Relaxed structures from a DFT study of tailed-C7 adsorbed on Rh(211)

They can include metastable forms and reference structures, such as a clean host or a free molecule. Learned potentials proposed many of the starting structures, and made any amorphous part.

A slab (C7Rh72), relaxed in rev-vdW-DF2 with the first 36 atoms held:
79
Lattice="10.4379 0 0 -2.0876 10.227 0 0 0 22.5" pbc="T T F"
Rh 9.394 0.852 6
Rh 7.307 2.557 6
Rh 5.219 4.261 6
Rh 3.131 5.966 6
Rh 1.044 7.67 6
Rh -1.044 9.375 6
Rh 3.479 0 6.778
Rh 1.392 1.704 6.778
Rh -0.696 3.409 6.778
Rh 7.654 5.114 6.778
Rh 5.567 6.818 6.778
Rh 3.479 8.523 6.778
Rh 5.915 0.852 7.556
Rh 3.827 2.557 7.556
Rh 1.74 4.261 7.556
Rh -0.348 5.966 7.556
Rh 8.002 7.67 7.556
Rh 5.915 9.375 7.556
Rh 0 0 8.334
Rh 8.35 1.704 8.334
Rh 6.263 3.409 8.334
Rh 4.175 5.114 8.334
Rh 2.088 6.818 8.334
Rh 0 8.523 8.334
Rh 2.436 0.852 9.112
Rh 0.348 2.557 9.112
Rh 8.698 4.261 9.112
Rh 6.611 5.966 9.112
Rh 4.523 7.67 9.112
Rh 2.436 9.375 9.112
Rh 6.959 0 9.89
Rh 4.871 1.704 9.89
Rh 2.783 3.409 9.89
Rh 0.696 5.114 9.89
Rh -1.392 6.818 9.89
Rh 6.959 8.523 9.89
Rh 7.312 2.564 10.64
Rh 3.122 5.935 10.647
Rh 1.027 7.65 10.645
Rh -1.072 9.359 10.647
Rh 9.385 0.846 10.651
Rh 5.215 4.25 10.651
Rh 3.437 -0.001 11.361
Rh 1.381 1.67 11.445
Rh 9.74 3.392 11.418
Rh 7.638 5.108 11.418
Rh 5.535 6.8 11.445
Rh 3.487 8.481 11.361
Rh 5.952 0.898 12.156
Rh 3.838 2.527 12.21
Rh 1.742 4.244 12.193
Rh -0.358 5.953 12.201
Rh 7.985 7.669 12.193
Rh 5.883 9.379 12.21
Rh 8.36 1.723 13.027
Rh 6.279 3.422 13.027
Rh 4.181 5.072 13.014
Rh 2.139 6.801 12.98
Rh -0.027 8.569 12.98
Rh 8.308 10.225 13.014
Rh 2.462 9.407 13.496
Rh 0.345 2.562 13.719
Rh 8.702 4.266 13.722
Rh 6.617 5.964 13.718
Rh 2.419 0.786 13.942
Rh 4.462 7.641 13.942
Rh 2.766 3.334 14.449
Rh 6.889 8.49 14.45
Rh 4.851 1.77 14.526
Rh 0.784 5.046 14.541
Rh 8.963 6.891 14.541
Rh 4.94 10.221 14.526
C 1.828 6.713 15.153
C 2.786 7.749 15.21
C -0.05 8.247 15.154
C 0.773 9.393 15.21
C 5.238 0.023 15.315
C 0.445 6.937 15.359
C 2.231 9.123 15.52

A slab (C7Rh72), relaxed in rev-vdW-DF2 with the first 36 atoms held:
79
Lattice="10.4379 0 0 -2.0876 10.227 0 0 0 22.5" pbc="T T F"
Rh 9.394 0.852 6
Rh 7.307 2.557 6
Rh 5.219 4.261 6
Rh 3.131 5.966 6
Rh 1.044 7.67 6
Rh -1.044 9.375 6
Rh 3.479 0 6.778
Rh 1.392 1.704 6.778
Rh -0.696 3.409 6.778
Rh 7.654 5.114 6.778
Rh 5.567 6.818 6.778
Rh 3.479 8.523 6.778
Rh 5.915 0.852 7.556
Rh 3.827 2.557 7.556
Rh 1.74 4.261 7.556
Rh -0.348 5.966 7.556
Rh 8.002 7.67 7.556
Rh 5.915 9.375 7.556
Rh 0 0 8.334
Rh 8.35 1.704 8.334
Rh 6.263 3.409 8.334
Rh 4.175 5.114 8.334
Rh 2.088 6.818 8.334
Rh 0 8.523 8.334
Rh 2.436 0.852 9.112
Rh 0.348 2.557 9.112
Rh 8.698 4.261 9.112
Rh 6.611 5.966 9.112
Rh 4.523 7.67 9.112
Rh 2.436 9.375 9.112
Rh 6.959 0 9.89
Rh 4.871 1.704 9.89
Rh 2.783 3.409 9.89
Rh 0.696 5.114 9.89
Rh -1.392 6.818 9.89
Rh 6.959 8.523 9.89
Rh 9.404 0.862 10.624
Rh 7.298 2.552 10.639
Rh 5.196 4.239 10.659
Rh 3.121 5.949 10.67
Rh 1.027 7.656 10.689
Rh -1.052 9.358 10.653
Rh 1.381 1.674 11.405
Rh 9.727 3.391 11.403
Rh 7.623 5.084 11.392
Rh 5.552 6.791 11.373
Rh 3.471 8.523 11.379
Rh 1.365 10.182 11.453
Rh 5.936 9.429 12.134
Rh 5.898 0.844 12.178
Rh 3.799 2.548 12.194
Rh 1.729 4.252 12.2
Rh -0.35 5.949 12.186
Rh 7.986 7.66 12.166
Rh 8.346 1.694 13.018
Rh 6.221 3.392 13.019
Rh 2.156 6.861 13.013
Rh -2.08 10.224 13.014
Rh 4.164 5.069 13.196
Rh -0.001 8.534 13.258
Rh 2.413 0.872 13.738
Rh 0.305 2.477 13.694
Rh 8.598 4.212 13.675
Rh 6.574 5.92 13.674
Rh 4.681 7.75 13.675
Rh 2.441 9.429 13.904
Rh 6.984 0.034 14.42
Rh 4.843 1.715 14.435
Rh 6.975 8.536 14.406
Rh 0.441 4.923 14.485
Rh 8.921 6.741 14.461
Rh 2.697 3.331 14.572
C 3.356 5.75 14.903
C 3.442 7.154 15.018
C -0.008 7.723 15.026
C 2.343 7.988 15.304
C 2.298 5.093 15.589
C 1.146 7.323 15.761
C 1.235 5.906 15.992

A slab (C7Rh72), relaxed in rev-vdW-DF2 with the first 36 atoms held:
79
Lattice="10.4379 0 0 -2.0876 10.227 0 0 0 22.5" pbc="T T F"
Rh 9.394 0.852 6
Rh 7.307 2.557 6
Rh 5.219 4.261 6
Rh 3.131 5.966 6
Rh 1.044 7.67 6
Rh -1.044 9.375 6
Rh 3.479 0 6.778
Rh 1.392 1.704 6.778
Rh -0.696 3.409 6.778
Rh 7.654 5.114 6.778
Rh 5.567 6.818 6.778
Rh 3.479 8.523 6.778
Rh 5.915 0.852 7.556
Rh 3.827 2.557 7.556
Rh 1.74 4.261 7.556
Rh -0.348 5.966 7.556
Rh 8.002 7.67 7.556
Rh 5.915 9.375 7.556
Rh 0 0 8.334
Rh 8.35 1.704 8.334
Rh 6.263 3.409 8.334
Rh 4.175 5.114 8.334
Rh 2.088 6.818 8.334
Rh 0 8.523 8.334
Rh 2.436 0.852 9.112
Rh 0.348 2.557 9.112
Rh 8.698 4.261 9.112
Rh 6.611 5.966 9.112
Rh 4.523 7.67 9.112
Rh 2.436 9.375 9.112
Rh 6.959 0 9.89
Rh 4.871 1.704 9.89
Rh 2.783 3.409 9.89
Rh 0.696 5.114 9.89
Rh -1.392 6.818 9.89
Rh 6.959 8.523 9.89
Rh 9.382 0.845 10.636
Rh 7.305 2.562 10.636
Rh 5.213 4.258 10.642
Rh 3.128 5.948 10.646
Rh -1.056 9.365 10.631
Rh 1.036 7.662 10.656
Rh 1.377 1.681 11.417
Rh 9.721 3.382 11.396
Rh 7.632 5.101 11.411
Rh 5.533 6.8 11.414
Rh 3.472 8.509 11.407
Rh 1.384 10.214 11.402
Rh 5.93 0.857 12.174
Rh 3.814 2.542 12.18
Rh 1.72 4.249 12.196
Rh -0.334 5.958 12.187
Rh 7.978 7.686 12.172
Rh 5.902 9.342 12.219
Rh 10.39 0.024 12.957
Rh 8.333 1.681 13.02
Rh 6.261 3.405 13.028
Rh 4.168 5.067 13.024
Rh 2.071 6.76 13.006
Rh -0.022 8.569 12.993
Rh 0.314 2.561 13.709
Rh 8.692 4.163 13.687
Rh 6.514 5.964 13.702
Rh 2.32 0.882 13.839
Rh 2.473 9.464 13.803
Rh 4.535 7.638 13.856
Rh 7.011 0.023 14.448
Rh 4.859 1.741 14.427
Rh 2.742 3.388 14.428
Rh 8.853 6.563 14.385
Rh 0.659 5.128 14.572
Rh 7.188 8.607 14.583
C 2.739 7.595 14.684
C -0.182 9.459 15
C 1.147 9.04 15.223
C -1.268 8.562 15.399
C 1.587 7.724 15.584
C 0.545 6.771 15.827
C -0.731 7.343 15.917

A slab (C7Rh72), relaxed in rev-vdW-DF2 with the first 36 atoms held:
79
Lattice="10.4379 0 0 -2.0876 10.227 0 0 0 22.5" pbc="T T F"
Rh 9.394 0.852 6
Rh 7.307 2.557 6
Rh 5.219 4.261 6
Rh 3.131 5.966 6
Rh 1.044 7.67 6
Rh -1.044 9.375 6
Rh 3.479 0 6.778
Rh 1.392 1.704 6.778
Rh -0.696 3.409 6.778
Rh 7.654 5.114 6.778
Rh 5.567 6.818 6.778
Rh 3.479 8.523 6.778
Rh 5.915 0.852 7.556
Rh 3.827 2.557 7.556
Rh 1.74 4.261 7.556
Rh -0.348 5.966 7.556
Rh 8.002 7.67 7.556
Rh 5.915 9.375 7.556
Rh 0 0 8.334
Rh 8.35 1.704 8.334
Rh 6.263 3.409 8.334
Rh 4.175 5.114 8.334
Rh 2.088 6.818 8.334
Rh 0 8.523 8.334
Rh 2.436 0.852 9.112
Rh 0.348 2.557 9.112
Rh 8.698 4.261 9.112
Rh 6.611 5.966 9.112
Rh 4.523 7.67 9.112
Rh 2.436 9.375 9.112
Rh 6.959 0 9.89
Rh 4.871 1.704 9.89
Rh 2.783 3.409 9.89
Rh 0.696 5.114 9.89
Rh -1.392 6.818 9.89
Rh 6.959 8.523 9.89
Rh 9.395 0.832 10.633
Rh 7.287 2.542 10.638
Rh -1.035 9.375 10.64
Rh 5.192 4.24 10.673
Rh 3.115 5.944 10.707
Rh 1.036 7.658 10.675
Rh 9.736 3.368 11.347
Rh 7.616 5.121 11.334
Rh 1.368 1.687 11.432
Rh 5.529 6.813 11.358
Rh 3.456 8.512 11.397
Rh 1.379 10.219 11.416
Rh 5.906 0.849 12.183
Rh 3.795 2.542 12.221
Rh -0.311 5.983 12.2
Rh 8.075 7.666 12.187
Rh 5.919 9.354 12.177
Rh 1.722 4.254 12.259
Rh 8.361 1.697 12.972
Rh 8.353 10.184 12.979
Rh 6.269 3.443 13.088
Rh 2.079 6.813 13.07
Rh 0.002 8.495 13.062
Rh 4.106 5.071 13.337
Rh 8.716 4.303 13.498
Rh 6.49 6.167 13.625
Rh 2.409 0.797 13.725
Rh 4.451 7.749 13.711
Rh 2.428 9.383 13.736
Rh 0.328 2.39 13.898
Rh 6.947 8.536 14.43
Rh 7.019 0.008 14.478
Rh 4.907 1.667 14.51
Rh 2.672 3.258 14.511
C 5.647 4.762 14.612
Rh 0.505 4.912 14.609
Rh 8.812 6.62 14.613
C 7.881 1.833 15.046
C 9.158 2.515 15.144
C 6.653 2.598 15.145
C 6.713 4.051 15.314
C 9.234 3.923 15.472
C 8.044 4.75 15.461

A slab (C7Rh72), relaxed in rev-vdW-DF2 with the first 36 atoms held:
79
Lattice="10.4379 0 0 -2.0876 10.227 0 0 0 22.5" pbc="T T F"
Rh 9.394 0.852 6
Rh 7.307 2.557 6
Rh 5.219 4.261 6
Rh 3.131 5.966 6
Rh 1.044 7.67 6
Rh -1.044 9.375 6
Rh 3.479 0 6.778
Rh 1.392 1.704 6.778
Rh -0.696 3.409 6.778
Rh 7.654 5.114 6.778
Rh 5.567 6.818 6.778
Rh 3.479 8.523 6.778
Rh 5.915 0.852 7.556
Rh 3.827 2.557 7.556
Rh 1.74 4.261 7.556
Rh -0.348 5.966 7.556
Rh 8.002 7.67 7.556
Rh 5.915 9.375 7.556
Rh 0 0 8.334
Rh 8.35 1.704 8.334
Rh 6.263 3.409 8.334
Rh 4.175 5.114 8.334
Rh 2.088 6.818 8.334
Rh 0 8.523 8.334
Rh 2.436 0.852 9.112
Rh 0.348 2.557 9.112
Rh 8.698 4.261 9.112
Rh 6.611 5.966 9.112
Rh 4.523 7.67 9.112
Rh 2.436 9.375 9.112
Rh 6.959 0 9.89
Rh 4.871 1.704 9.89
Rh 2.783 3.409 9.89
Rh 0.696 5.114 9.89
Rh -1.392 6.818 9.89
Rh 6.959 8.523 9.89
Rh 7.31 2.547 10.645
Rh 5.224 4.269 10.642
Rh 9.387 0.835 10.653
Rh 3.113 5.954 10.659
Rh 1.037 7.651 10.654
Rh -1.046 9.35 10.658
Rh 1.356 1.693 11.389
Rh 9.738 3.373 11.439
Rh 7.643 5.084 11.421
Rh 5.533 6.802 11.401
Rh 3.443 8.507 11.446
Rh 1.389 10.199 11.389
Rh 3.842 2.596 12.141
Rh 5.915 0.863 12.177
Rh 1.722 4.239 12.198
Rh -0.366 5.924 12.169
Rh 7.968 7.66 12.159
Rh 5.898 9.368 12.178
Rh 8.358 1.679 13.016
Rh 6.284 3.415 13.014
Rh 4.166 5.129 13.034
Rh -2.08 10.198 13.005
Rh 0.009 8.48 13.066
Rh 2.118 6.845 13.163
Rh 2.543 0.993 13.616
Rh 8.731 4.135 13.72
Rh 6.534 5.946 13.696
Rh 4.53 7.683 13.722
Rh 2.513 9.47 13.908
Rh 0.335 2.392 14.036
Rh 6.99 0.015 14.432
Rh 4.92 1.807 14.429
Rh 2.795 3.454 14.439
Rh 8.835 6.658 14.428
Rh 0.644 5.096 14.49
Rh 6.9 8.542 14.483
C 0.845 7.064 14.669
C -1.853 9.634 15.067
C 0.922 0.681 15.227
C 0.332 8.317 15.248
C -1.112 8.42 15.162
C 1.038 9.594 15.31
C 2.317 0.502 15.505
